Relaxed structures: Fm-3m MgO(100) on P-421m BaSe3(100)

10 cells of MgO(100) on 3 of BaSe3(100), with [001] along [01-1]; the film is strained by +5.0% and +0.9% in the plane and −1.3% along its normal. The learned potential PET-MAD placed the film on the substrate, for up to three pairs of terminations. DFT then relaxed up to 6 Å on each side of the interface, with the rest of the substrate held and the rest of the film rigid, and the same atoms of each slab alone.

The interface (21 Ba, 90 Mg, 90 O and 63 Se atoms), relaxed in r2SCAN+rVV10:
264
Lattice="4.2286 7.3075 0 -8.4572 7.3075 0 0 0 57.6" pbc="T T F"
Se -2.121 2.006 6.781
Se -6.35 9.313 6.781
Se -2.121 9.313 6.781
Se -3.45 3.45 8.079
Se 0.779 3.45 8.079
Se -3.45 10.758 8.079
Ba 0.023 0.088 8.482
Ba -4.206 7.395 8.482
Ba 0.023 7.395 8.482
Se -2.149 4.957 9.475
Se 2.08 4.957 9.475
Se -2.149 12.264 9.475
Se -6.284 8.767 10.561
Se -2.055 8.767 10.561
Se 2.173 8.767 10.561
Ba -4.212 3.712 11.876
Ba 0.017 3.712 11.876
Ba -4.212 11.02 11.876
Se -4.962 7.349 11.958
Se -0.733 7.349 11.958
Se 3.495 7.349 11.958
Se -6.285 5.91 13.302
Se -2.056 5.91 13.302
Se 2.172 5.91 13.302
Se -2.172 2.256 14.161
Se -6.401 9.564 14.161
Se -2.172 9.564 14.161
Ba 0 0 15.558
Se -3.504 3.654 15.558
Se 0.724 3.654 15.558
Ba -4.229 7.308 15.558
Ba 0 7.307 15.558
Se -3.504 10.961 15.558
Se -2.172 5.051 16.956
Se 2.056 5.051 16.956
Se -2.172 12.359 16.956
Se -6.285 8.705 17.815
Se -2.056 8.705 17.815
Se 2.172 8.705 17.815
Ba -4.229 3.654 19.212
Ba 0 3.654 19.212
Se -4.953 7.308 19.212
Se -0.724 7.307 19.212
Se 3.504 7.307 19.212
Ba -4.229 10.961 19.212
Se -6.285 5.91 20.61
Se -2.056 5.91 20.61
Se 2.172 5.91 20.61
Se -2.172 2.256 21.468
Se -6.401 9.564 21.468
Se -2.172 9.564 21.468
Ba 0 0 22.866
Se -3.504 3.654 22.866
Se 0.724 3.654 22.866
Ba -4.229 7.308 22.866
Ba 0 7.307 22.866
Se -3.504 10.961 22.866
Se -2.172 5.051 24.263
Se 2.056 5.051 24.263
Se -2.172 12.359 24.263
Se -6.285 8.705 25.122
Se -2.056 8.705 25.122
Se 2.172 8.705 25.122
Se -4.93 7.303 26.466
Se -0.716 7.295 26.477
Se 3.51 7.295 26.486
Ba 0.006 10.94 26.539
Ba 0.026 3.605 26.581
Ba -4.217 10.934 26.556
Se -6.25 5.922 27.882
Se -2.057 5.893 27.87
Se 2.174 5.895 27.896
Se -2.203 2.31 28.831
Se -6.321 9.623 28.896
Se -2.182 9.682 28.906
Ba -8.451 7.304 30
Ba -4.153 7.257 30.01
Ba -0.007 7.292 29.955
Se -3.488 3.819 30.213
Se 0.73 3.808 30.176
Se -3.451 11.128 30.363
Se -2.054 12.693 31.444
Se -1.984 5.061 31.572
Se 1.923 5.276 31.655
O -0.001 2.607 34.226
Mg -1.925 3.723 34.22
Mg 1.064 4.431 34.225
O -7.632 7.013 34.225
O -4.657 7.719 34.17
O -1.696 8.454 34.204
O 1.259 9.184 34.218
O -3.843 4.8 34.294
O -0.837 5.571 34.251
Mg -5.72 5.859 34.271
O 2.138 6.308 34.255
Mg -2.764 6.614 34.276
Mg 0.208 7.374 34.315
Mg 3.173 8.113 34.318
Mg -6.562 8.831 34.293
Mg -3.609 9.563 34.294
Mg -0.656 10.297 34.289
O -5.485 10.629 34.271
O -2.561 11.35 34.311
Mg -4.424 12.456 34.286
Mg -0.01 2.629 36.323
O -1.904 3.71 36.319
O 1.054 4.445 36.319
Mg -3.812 4.801 36.336
Mg -0.847 5.532 36.328
O -5.724 5.911 36.336
Mg 2.116 6.264 36.342
O -2.759 6.639 36.331
Mg -7.615 6.996 36.334
O 0.208 7.369 36.342
Mg -4.66 7.719 36.329
O 3.165 8.103 36.346
Mg -1.703 8.456 36.333
O -6.557 8.816 36.336
Mg 1.262 9.202 36.331
O -3.602 9.53 36.345
O -0.639 10.27 36.346
Mg -5.507 10.651 36.334
Mg -2.546 11.374 36.35
O -4.45 12.484 36.343
O -0.004 2.618 38.399
Mg -1.907 3.71 38.403
Mg 1.051 4.44 38.404
O -3.811 4.805 38.4
O -0.852 5.535 38.398
Mg -5.716 5.904 38.407
O 2.107 6.267 38.404
Mg -2.755 6.632 38.405
O -7.62 6.999 38.405
Mg 0.205 7.365 38.407
O -4.659 7.725 38.405
Mg 3.166 8.098 38.407
O -1.697 8.455 38.406
Mg -6.562 8.824 38.405
O 1.265 9.193 38.404
Mg -3.603 9.548 38.409
Mg -0.639 10.281 38.409
O -5.505 10.651 38.401
O -2.544 11.38 38.405
Mg -4.447 12.479 38.409
Mg -0.006 2.613 40.473
O -1.909 3.709 40.473
O 1.051 4.44 40.473
Mg -3.812 4.805 40.473
Mg -0.852 5.536 40.473
O -5.715 5.901 40.473
Mg 2.108 6.267 40.473
O -2.755 6.632 40.473
Mg -7.618 6.997 40.473
O 0.205 7.363 40.473
Mg -4.658 7.728 40.473
O 3.165 8.094 40.473
Mg -1.698 8.459 40.473
O -6.561 8.824 40.473
Mg 1.262 9.19 40.473
O -3.601 9.555 40.473
O -0.64 10.286 40.473
Mg -5.503 10.651 40.473
Mg -2.543 11.382 40.473
O -4.446 12.478 40.473
O -0.006 2.613 42.538
Mg -1.909 3.709 42.538
Mg 1.051 4.44 42.538
O -3.812 4.805 42.538
O -0.852 5.536 42.538
Mg -5.715 5.901 42.538
O 2.108 6.267 42.538
Mg -2.755 6.632 42.538
O -7.618 6.997 42.538
Mg 0.205 7.363 42.538
O -4.658 7.728 42.538
Mg 3.165 8.094 42.538
O -1.698 8.459 42.538
Mg -6.561 8.824 42.538
O 1.262 9.19 42.538
Mg -3.601 9.555 42.538
Mg -0.64 10.286 42.538
O -5.503 10.651 42.538
O -2.543 11.382 42.538
Mg -4.446 12.478 42.538
Mg -0.006 2.613 44.604
O -1.909 3.709 44.604
O 1.051 4.44 44.604
Mg -3.812 4.805 44.604
Mg -0.852 5.536 44.604
O -5.715 5.901 44.604
Mg 2.108 6.267 44.604
O -2.755 6.632 44.604
Mg -7.618 6.997 44.604
O 0.205 7.363 44.604
Mg -4.658 7.728 44.604
O 3.165 8.094 44.604
Mg -1.698 8.459 44.604
O -6.561 8.824 44.604
Mg 1.262 9.19 44.604
O -3.601 9.555 44.604
O -0.64 10.286 44.604
Mg -5.503 10.651 44.604
Mg -2.543 11.382 44.604
O -4.446 12.478 44.604
O -0.007 2.612 46.658
Mg -1.914 3.71 46.672
Mg 1.046 4.441 46.672
O -3.813 4.804 46.658
O -0.853 5.535 46.658
Mg -5.72 5.902 46.672
O 2.107 6.266 46.658
Mg -2.76 6.633 46.672
O -7.619 6.997 46.658
Mg 0.2 7.364 46.672
O -4.659 7.727 46.658
Mg 3.16 8.094 46.672
O -1.699 8.458 46.658
Mg -6.566 8.825 46.672
O 1.261 9.189 46.658
Mg -3.606 9.556 46.672
Mg -0.646 10.287 46.672
O -5.505 10.65 46.658
O -2.545 11.381 46.658
Mg -4.451 12.479 46.672
Mg -0.007 2.612 48.739
O -1.912 3.709 48.721
O 1.048 4.44 48.721
Mg -3.813 4.804 48.739
Mg -0.853 5.535 48.739
O -5.718 5.901 48.721
Mg 2.107 6.266 48.739
O -2.758 6.632 48.721
Mg -7.619 6.996 48.739
O 0.202 7.363 48.721
Mg -4.659 7.727 48.739
O 3.162 8.094 48.721
Mg -1.699 8.458 48.739
O -6.564 8.824 48.721
Mg 1.261 9.188 48.739
O -3.604 9.555 48.721
O -0.644 10.286 48.721
Mg -5.505 10.65 48.739
Mg -2.545 11.381 48.739
O -4.449 12.478 48.721
O -0.008 2.613 50.819
Mg -1.912 3.709 50.796
Mg 1.048 4.439 50.796
O -3.814 4.805 50.819
O -0.854 5.536 50.819
Mg -5.717 5.901 50.796
O 2.106 6.267 50.819
Mg -2.757 6.632 50.796
O -7.62 6.998 50.819
Mg 0.203 7.362 50.796
O -4.66 7.728 50.819
Mg 3.163 8.093 50.796
O -1.7 8.459 50.819
Mg -6.563 8.824 50.796
O 1.26 9.19 50.819
Mg -3.603 9.555 50.796
Mg -0.643 10.285 50.796
O -5.506 10.651 50.819
O -2.546 11.382 50.819
Mg -4.449 12.478 50.796

The strained slab of Fm-3m MgO(100) alone (90 Mg and 90 O atoms), relaxed in r2SCAN+rVV10:
180
Lattice="4.2286 7.3075 0 -8.4572 7.3075 0 0 0 30.24" pbc="T T F"
O 0.002 2.62 6.825
O -3.804 4.812 6.825
O -0.844 5.543 6.825
O 2.116 6.274 6.825
O -7.609 7.005 6.825
O -4.649 7.735 6.825
O -1.689 8.466 6.825
O 1.271 9.197 6.825
O -5.495 10.658 6.825
O -2.535 11.389 6.825
Mg -1.901 3.716 6.869
Mg 1.059 4.447 6.869
Mg -5.707 5.909 6.869
Mg -2.746 6.639 6.869
Mg 0.214 7.37 6.869
Mg 3.174 8.101 6.869
Mg -6.552 8.832 6.869
Mg -3.592 9.562 6.869
Mg -0.632 10.293 6.869
Mg -4.438 12.485 6.869
Mg 0.002 2.62 8.914
O -1.901 3.716 8.922
O 1.059 4.447 8.922
Mg -3.804 4.812 8.914
Mg -0.844 5.543 8.914
O -5.706 5.909 8.922
Mg 2.116 6.274 8.914
O -2.746 6.639 8.922
Mg -7.609 7.005 8.914
O 0.214 7.37 8.922
Mg -4.649 7.735 8.914
O 3.174 8.101 8.922
Mg -1.689 8.466 8.914
O -6.552 8.832 8.922
Mg 1.271 9.197 8.914
O -3.592 9.562 8.922
O -0.632 10.293 8.922
Mg -5.495 10.658 8.914
Mg -2.535 11.389 8.914
O -4.438 12.485 8.922
O 0.002 2.62 10.986
Mg -1.901 3.716 10.987
Mg 1.059 4.447 10.987
O -3.803 4.812 10.986
O -0.843 5.543 10.986
Mg -5.706 5.909 10.987
O 2.117 6.274 10.986
Mg -2.746 6.639 10.987
O -7.609 7.005 10.986
Mg 0.214 7.37 10.987
O -4.649 7.735 10.986
Mg 3.174 8.101 10.987
O -1.689 8.466 10.986
Mg -6.552 8.832 10.987
O 1.271 9.197 10.986
Mg -3.592 9.562 10.987
Mg -0.632 10.293 10.987
O -5.495 10.658 10.986
O -2.535 11.389 10.986
Mg -4.438 12.485 10.987
Mg 0.003 2.62 13.055
O -1.9 3.716 13.055
O 1.06 4.447 13.055
Mg -3.803 4.812 13.055
Mg -0.843 5.543 13.055
O -5.706 5.909 13.055
Mg 2.117 6.274 13.055
O -2.746 6.639 13.055
Mg -7.609 7.005 13.055
O 0.214 7.37 13.055
Mg -4.649 7.735 13.055
O 3.174 8.101 13.055
Mg -1.689 8.466 13.055
O -6.552 8.832 13.055
Mg 1.271 9.197 13.055
O -3.592 9.562 13.055
O -0.632 10.293 13.055
Mg -5.495 10.658 13.055
Mg -2.535 11.389 13.055
O -4.438 12.485 13.055
O 0.003 2.62 15.12
Mg -1.9 3.716 15.12
Mg 1.06 4.447 15.12
O -3.803 4.812 15.12
O -0.843 5.543 15.12
Mg -5.706 5.909 15.12
O 2.117 6.274 15.12
Mg -2.746 6.639 15.12
O -7.609 7.005 15.12
Mg 0.214 7.37 15.12
O -4.649 7.735 15.12
Mg 3.174 8.101 15.12
O -1.689 8.466 15.12
Mg -6.552 8.832 15.12
O 1.271 9.197 15.12
Mg -3.592 9.562 15.12
Mg -0.632 10.293 15.12
O -5.495 10.658 15.12
O -2.535 11.389 15.12
Mg -4.438 12.485 15.12
Mg 0.003 2.62 17.185
O -1.9 3.716 17.185
O 1.06 4.447 17.185
Mg -3.803 4.812 17.185
Mg -0.843 5.543 17.185
O -5.706 5.909 17.185
Mg 2.117 6.274 17.185
O -2.746 6.639 17.185
Mg -7.609 7.005 17.185
O 0.214 7.37 17.185
Mg -4.649 7.735 17.185
O 3.174 8.101 17.185
Mg -1.689 8.466 17.185
O -6.552 8.832 17.185
Mg 1.271 9.197 17.185
O -3.592 9.562 17.185
O -0.632 10.293 17.185
Mg -5.495 10.658 17.185
Mg -2.535 11.389 17.185
O -4.438 12.485 17.185
O 0.001 2.619 19.239
O -3.804 4.811 19.239
O -0.844 5.542 19.239
O 2.116 6.273 19.239
O -7.61 7.004 19.239
O -4.65 7.734 19.239
O -1.69 8.465 19.239
O 1.27 9.196 19.239
O -5.496 10.657 19.239
O -2.536 11.388 19.239
Mg -1.906 3.717 19.254
Mg 1.055 4.448 19.254
Mg -5.711 5.909 19.254
Mg -2.751 6.64 19.254
Mg 0.209 7.371 19.254
Mg 3.169 8.102 19.254
Mg -6.557 8.832 19.254
Mg -3.597 9.563 19.254
Mg -0.637 10.294 19.254
Mg -4.443 12.486 19.254
Mg 0.001 2.619 21.321
O -1.904 3.716 21.303
O 1.056 4.447 21.303
Mg -3.804 4.811 21.321
Mg -0.844 5.542 21.321
O -5.709 5.909 21.303
Mg 2.116 6.273 21.321
O -2.749 6.639 21.303
Mg -7.61 7.003 21.321
O 0.211 7.37 21.303
Mg -4.65 7.734 21.321
O 3.171 8.101 21.303
Mg -1.69 8.465 21.321
O -6.555 8.832 21.303
Mg 1.27 9.196 21.321
O -3.595 9.562 21.303
O -0.635 10.293 21.303
Mg -5.496 10.657 21.321
Mg -2.536 11.388 21.321
O -4.441 12.485 21.303
O 0 2.62 23.401
Mg -1.903 3.716 23.378
Mg 1.057 4.447 23.378
O -3.805 4.812 23.401
O -0.845 5.543 23.401
Mg -5.709 5.908 23.378
O 2.115 6.274 23.401
Mg -2.749 6.639 23.378
O -7.611 7.005 23.401
Mg 0.212 7.37 23.378
O -4.651 7.736 23.401
Mg 3.172 8.1 23.378
O -1.691 8.466 23.401
Mg -6.554 8.831 23.378
O 1.269 9.197 23.401
Mg -3.594 9.562 23.378
Mg -0.634 10.293 23.378
O -5.497 10.659 23.401
O -2.537 11.389 23.401
Mg -4.44 12.485 23.378
